Relaxed structures from a DFT study of these cases:
- cleavage on the (110) plane of SiC (F-43m)
- the (110) surface of SiC (F-43m); cut between atomic planes 1.54 Å apart, with Si and C outermost on both sides

They can include metastable forms, forms that only their symmetry keeps from distorting, and reference structures, such as a clean host or a free molecule. Many lattices were held, and may come from another functional. Learned potentials proposed many of the starting structures, and made any amorphous part.

A slab (12 C and 12 Si atoms), relaxed in r2SCAN with the first 8 atoms held:
24
Lattice="3.0794 0 0 0 4.3549 0 0 0 29.4" pbc="T T F"
Si 0 0 12.409
C 1.54 1.089 12.409
Si 1.54 2.177 13.949
C 0 3.266 13.949
Si 0 0 15.488
C 1.54 1.089 15.488
Si 1.54 2.177 17.028
C 0 3.266 17.028
C 1.54 1.052 6.262
Si 0 0.208 6.492
Si 1.54 2.173 7.732
C 0 3.237 7.772
Si 0 0.007 9.341
C 1.54 1.097 9.325
Si 1.54 2.173 10.865
C 0 3.262 10.868
C 1.54 1.085 18.569
Si 0 4.351 18.572
Si 1.54 2.184 20.096
C 0 3.274 20.112
C 1.54 1.06 21.665
Si 0 4.351 21.705
Si 1.54 2.386 22.945
C 0 3.229 23.175
